Relaxed structures from a DFT study of the aqueous equilibrium [Pb(OH)(H2O)4]⁺ ⇌ [Pb(OH)2(H2O)2] + H2O + H⁺

They can include metastable forms and fragments. Learned potentials proposed many of the starting structures.

A dissolved species (7 H, 4 O and 1 Pb atoms, charge +1, singlet), relaxed in B3LYP-D4 in a continuum of water:
12
pbc="F F F"
Pb 0.538 -0.284 -1.098
O -1.024 0.787 0.566
O 1.241 -1.587 0.551
O -1.577 -1.841 -1.126
O 1.874 1.612 0.208
H 0.749 -1.395 1.365
H 2.642 1.217 0.653
H -2.335 -1.436 -1.579
H -1.859 1.081 0.166
H -1.895 -2.03 -0.228
H -0.604 1.595 0.907
H 2.251 2.281 -0.387

A dissolved species (9 H, 5 O and 1 Pb atoms, charge +1, singlet), relaxed in B3LYP-D4 in a continuum of water:
15
pbc="F F F"
Pb 0.581 -0.158 -0.502
O -0.987 -1.12 0.75
O -1.028 1.928 -0.439
O -1.498 -0.176 -2.356
O 1.249 1.177 1.646
O 1.944 -2.056 0.812
H -1.571 1.675 -1.208
H 2.05 0.796 2.041
H -1.209 -0.158 -3.282
H -1.851 -0.744 0.522
H 1.55 -2.207 1.686
H -2.055 -0.968 -2.285
H 0.558 1.044 2.316
H -0.592 2.755 -0.699
H 2.858 -1.787 0.998

A dissolved species (11 H, 6 O and 1 Pb atoms, charge +1, singlet), relaxed in B3LYP-D4 in a continuum of water:
18
pbc="F F F"
Pb 0.1 0.146 0.49
O 2.021 1.015 -1.259
O -2.308 0.945 1.3
O 0.055 2.8 -0.067
O -0.891 -0.026 -1.501
O -1.262 -2.188 1.005
O 1.23 -2.363 -0.278
H -0.496 -2.679 0.65
H 1.86 0.623 -2.132
H -2.37 0.955 2.269
H -1.727 -0.506 -1.395
H 1.334 -2.461 -1.238
H 0.286 3.336 0.708
H -1.284 -2.404 1.95
H -2.433 1.871 1.036
H 2.919 0.733 -1.023
H 0.864 2.782 -0.608
H 2.099 -2.58 0.093

A dissolved species (3 H, 2 O and 1 Pb atoms, charge +1, singlet), relaxed in B3LYP-D4 in a continuum of water:
6
pbc="F F F"
Pb -1.325 0.069 -1.143
O -1.679 0.678 0.921
O 0.959 -0.625 -0.421
H -0.894 0.543 1.476
H 1.315 -0.071 0.295
H 1.624 -0.594 -1.129

A dissolved species (9 H, 5 O and 1 Pb atoms, charge +1, singlet), relaxed in B3LYP-D4 in a continuum of water:
15
pbc="F F F"
Pb 0.508 -0.38 0.152
O 1.373 0.972 2.324
O -1.202 -2.463 -0.425
O 1.029 2.077 -0.591
O -1.357 0.472 1.013
O -0.677 -0.091 -2.174
H 1.405 2.52 0.188
H -0.743 -3.316 -0.494
H 0.826 0.776 3.102
H -2.113 0.198 0.471
H -0.053 -0.078 -2.918
H 1.731 2.118 -1.261
H 2.274 0.724 2.588
H -1.149 -0.938 -2.258
H -1.853 -2.592 0.283

A dissolved species with 12 outer waters (31 H, 16 O and 1 Pb atoms, charge +1, singlet), relaxed in B3LYP-D4 in a continuum of water:
48
pbc="F F F"
Pb 0.323 -0.63 -1.945
O -0.408 0.935 -0.172
O 1.215 -2.025 -0.404
O -1.931 -1.622 -1.378
O 2.538 0.728 -1.207
H 0.607 -2.715 -0.062
H 2.693 0.36 -0.305
H -2.607 -0.96 -1.677
H -1.308 1.323 -0.357
H -2.102 -1.766 -0.416
H 0.198 1.716 -0.166
H 3.239 0.322 -1.78
O -0.455 -4.043 0.751
H -1.179 -3.424 1.006
H -0.845 -4.613 0.071
O -3.146 2.004 2.246
H -2.939 2.795 2.765
H -2.411 1.372 2.432
O -1.136 0.109 2.331
H -0.337 -0.036 2.897
H -0.771 0.4 1.461
O 2.593 -0.592 1.248
H 3.439 -1.039 1.4
H 2.043 -1.233 0.682
O 1.33 3.045 -0.527
H 1.79 3.425 0.236
H 1.933 2.347 -0.884
O -2.754 2.218 -0.476
H -2.282 3.054 -0.708
H -2.961 2.254 0.49
O -3.635 0.325 -2.225
H -4.582 0.161 -2.103
H -3.413 1.056 -1.599
O 1.235 -0.358 3.62
H 1.589 0.408 4.097
H 1.779 -0.42 2.793
O 4.278 -0.67 -2.752
H 4.016 -1.551 -2.375
H 5.219 -0.572 -2.543
O 3.381 -2.967 -1.609
H 2.532 -2.673 -1.157
H 3.113 -3.655 -2.236
O -1.109 4.32 -1.137
H -0.228 3.902 -1.026
H -1.144 4.595 -2.066
O -2.3 -2.087 1.309
H -1.91 -1.305 1.787
H -3.189 -2.217 1.668

A dissolved species with 12 outer waters (31 H, 16 O and 1 Pb atoms, charge +1, singlet), relaxed in B3LYP-D4 in a continuum of water:
48
pbc="F F F"
Pb 0.537 -0.392 -1.511
O -1.595 0.348 -0.5
O 1.405 -0.677 0.557
O -0.631 -2.678 -0.965
O 1.26 2.065 -0.877
H 1.515 -1.636 0.715
H 2.026 1.881 -0.278
H -1.238 -2.781 -1.742
H -2.357 0.273 -1.129
H -1.221 -2.498 -0.192
H -1.546 1.267 -0.133
H 1.669 2.474 -1.681
O -1.376 -1.18 3.598
H -0.783 -1.82 4.02
H -0.781 -0.463 3.259
O 2.741 2.94 -2.992
H 3.545 2.588 -2.534
H 2.882 3.896 -3.055
O 4.746 1.745 -1.552
H 4.302 1.548 -0.691
H 5.524 2.275 -1.323
O -0.873 2.644 0.664
H -1.256 3.534 0.662
H -0.077 2.671 0.077
O -2.267 -1.783 1.065
H -1.983 -1.694 2.007
H -2.032 -0.919 0.652
O -3.649 -0.424 -2.07
H -4.272 0.125 -2.57
H -4.183 -0.886 -1.371
O -4.784 -1.771 -0.003
H -5.052 -2.672 -0.239
H -3.931 -1.874 0.488
O 1.459 -3.608 0.611
H 0.768 -3.469 -0.072
H 2.216 -3.976 0.131
O 2.541 2.024 3.242
H 1.667 1.6 3.051
H 2.35 2.971 3.312
O 0.238 0.72 2.473
H -0.255 1.413 1.988
H 0.658 0.16 1.749
O 3.312 1.129 0.706
H 3.191 1.533 1.595
H 2.696 0.337 0.697
O -2.36 -2.661 -3.078
H -1.908 -2.472 -3.915
H -2.839 -1.829 -2.85

A dissolved species with 12 outer waters (33 H, 17 O and 1 Pb atoms, charge +1, singlet), relaxed in B3LYP-D4 in a continuum of water:
51
pbc="F F F"
Pb 0.366 0.609 -0.484
O -1.315 -0.708 0.33
O -1.524 2.357 -1.08
O -0.364 -0.07 -2.993
O 0.361 1.92 1.791
O 1.891 -1.262 0.645
H -1.284 2.604 -2.006
H 1.28 1.832 2.153
H 0.327 -0.721 -3.279
H -2.162 -0.299 0.064
H 1.667 -1.43 1.598
H -1.225 -0.554 -3.012
H -0.254 1.638 2.518
H -1.314 3.134 -0.505
H 2.78 -0.841 0.653
O -0.753 4.201 0.788
H -0.244 3.473 1.222
H -0.086 4.84 0.495
O 2.893 1.572 2.722
H 3.368 2.392 2.926
H 3.437 1.124 2.035
O 1.545 -1.921 -3.585
H 1.515 -2.415 -2.722
H 2.437 -1.545 -3.634
O -2.755 -1.406 -2.796
H -2.414 -2.129 -2.213
H -3.183 -1.84 -3.55
O -1.384 1.182 3.745
H -1.477 0.218 3.536
H -0.991 1.215 4.63
O -1.416 -1.361 2.827
H -1.416 -1.133 1.833
H -2.097 -2.035 2.965
O 1.269 -3.212 -1.213
H 0.286 -3.23 -1.133
H 1.549 -2.562 -0.528
O 1.237 -1.711 3.242
H 1.525 -0.945 3.762
H 0.251 -1.628 3.188
O -0.787 2.52 -3.717
H -0.537 1.57 -3.599
H 0.045 2.982 -3.901
O -1.484 -2.967 -0.963
H -1.42 -2.125 -0.4
H -1.96 -3.615 -0.422
O -3.643 0.553 -0.944
H -2.979 1.27 -1.041
H -3.437 -0.079 -1.665
O 4.275 0.164 0.749
H 5.093 -0.282 1.02
H 4.509 0.656 -0.055

A dissolved species with 12 outer waters (33 H, 17 O and 1 Pb atoms, charge +1, singlet), relaxed in B3LYP-D4 in a continuum of water:
51
pbc="F F F"
Pb 0.292 -0.749 -2.064
O -1.031 -1.409 -0.325
O -0.887 1.497 -1.663
O -2.184 -1.457 -3.314
O 1.914 0.442 -0.48
O 1.664 -2.804 -1.019
H -1.827 1.385 -1.961
H 1.564 0.359 0.448
H -2.252 -1.731 -4.241
H -1.641 -0.697 -0.08
H 1.364 -2.83 -0.081
H -2.373 -2.263 -2.77
H 2.041 1.413 -0.625
H -0.481 2.248 -2.169
H 2.57 -2.42 -0.982
O 0.459 3.568 -2.778
H 1.16 3.506 -2.083
H 0.907 3.355 -3.61
O -2.407 -3.38 -1.405
H -1.92 -2.66 -0.896
H -3.283 -3.44 -0.996
O 0.862 0.166 1.982
H 1.394 0.583 2.692
H 0.831 -0.81 2.108
O 2.185 3.158 -0.693
H 3.082 3.526 -0.684
H 1.78 3.397 0.187
O 0.51 -2.481 1.496
H -0.182 -2.089 0.88
H 0.073 -3.215 1.981
O 0.94 3.61 1.662
H 1.416 3.097 2.35
H 0.133 3.076 1.48
O -1.138 1.796 1.047
H -0.989 1.744 0.071
H -0.523 1.122 1.421
O -3.437 0.773 -2.199
H -3.574 0.585 -1.243
H -3.123 -0.069 -2.598
O 2.245 1.949 3.591
H 3.216 1.932 3.576
H 2.013 2.098 4.521
O 3.993 -1.275 -0.938
H 4.553 -1.378 -0.154
H 3.352 -0.558 -0.709
O -0.678 -4.598 2.897
H -1.111 -5.232 2.303
H -1.387 -4.296 3.486
O -3.618 0.624 0.591
H -2.766 1.029 0.882
H -3.702 -0.194 1.103

A dissolved species with 12 outer waters (35 H, 18 O and 1 Pb atoms, charge +1, singlet), relaxed in B3LYP-D4 in a continuum of water:
54
pbc="F F F"
Pb 0.227 0.473 -0.261
O -0.877 -1.392 0.52
O -2.098 1.502 0.434
O -1.479 0.498 -2.302
O 0.759 1.869 2.251
O 2.232 -0.899 1.039
H -2.502 2.144 -0.184
H -0.149 2.017 2.595
H -2.001 1.331 -2.346
H -1.754 -1.398 0.093
H 2.006 -0.805 1.994
H -1.034 0.354 -3.171
H 1.107 1.137 2.805
H -2.176 1.838 1.35
H 2.984 -0.282 0.877
O 1.28 -1.125 -2.159
H 1.028 -2.013 -1.793
H 2.263 -1.039 -2.068
O 0.041 -0.303 -4.421
H 0.586 0.361 -4.869
H 0.606 -0.652 -3.685
O 3.968 -0.734 -1.885
H 4.36 -0.329 -2.673
H 4.085 -0.07 -1.165
O -5.236 0.759 -1.52
H -4.634 -0.021 -1.438
H -5.795 0.566 -2.288
O 2.797 -3.516 0.536
H 2.801 -3.99 1.381
H 2.66 -2.564 0.774
O -1.859 1.704 3.157
H -1.769 0.723 3.256
H -2.292 2.029 3.96
O -3.229 2.583 -1.85
H -3.467 3.413 -2.288
H -4.052 2.033 -1.816
O 1.332 -0.496 3.591
H 1.684 -0.771 4.45
H 0.379 -0.774 3.56
O 0.37 -3.336 -0.854
H 1.182 -3.553 -0.344
H -0.117 -2.675 -0.282
O -1.269 -0.965 3.059
H -1.156 -1.174 2.067
H -1.797 -1.685 3.434
O 2.594 3.138 0.676
H 1.877 2.763 1.243
H 2.15 3.427 -0.135
O 4.133 0.939 0.296
H 4.976 1.071 0.754
H 3.624 1.786 0.397
O -3.304 -1.207 -1.247
H -2.62 -0.678 -1.731
H -3.424 -2.013 -1.771

A dissolved species with 12 outer waters (35 H, 18 O and 1 Pb atoms, charge +1, singlet), relaxed in B3LYP-D4 in a continuum of water:
54
pbc="F F F"
Pb 1.04 0.79 -0.171
O 0.208 -1.138 0.723
O -1.468 1.802 0.065
O -0.285 0.07 -2.374
O 0.604 1.784 2.389
O 3.238 0.023 1.368
H -1.914 1.871 -0.809
H 1.424 1.732 2.926
H -1.103 0.59 -2.542
H -0.41 -1.566 0.095
H 3.017 -0.924 1.535
H 0.303 0.162 -3.16
H 0.01 1.064 2.726
H -1.309 2.714 0.405
H 3.231 0.473 2.24
O 2.756 -0.601 -1.828
H 2.734 -1.575 -1.649
H 3.64 -0.297 -1.515
O -1.535 -2.182 -1.344
H -2.408 -1.762 -1.173
H -1.048 -1.493 -1.847
O -2.742 1.287 -2.306
H -3.295 0.569 -1.903
H -3.312 1.771 -2.921
O 5.085 0.252 -0.602
H 5.301 1.183 -0.76
H 4.522 0.249 0.212
O -3.887 -0.735 -0.899
H -4.795 -1.101 -1.008
H -3.828 -0.382 0.019
O -3.285 0.445 1.548
H -2.648 1.024 1.054
H -3.946 1.046 1.923
O 3.038 1.482 3.735
H 3.039 1.032 4.595
H 3.628 2.245 3.845
O -0.96 -0.37 2.971
H -1.858 -0.112 2.68
H -0.55 -0.744 2.133
O 1.737 0.096 -4.236
H 2.253 -0.143 -3.424
H 2.061 0.972 -4.494
O 2.656 -3.263 -1.199
H 3.503 -3.713 -1.338
H 2.579 -3.145 -0.219
O -0.699 4.003 1.509
H -0.144 3.3 1.928
H -0.07 4.609 1.089
O 2.258 -2.537 1.391
H 1.381 -2.064 1.166
H 2.079 -3.119 2.143
O -6.424 -1.796 -1.226
H -6.402 -2.643 -1.698
H -7 -1.233 -1.767
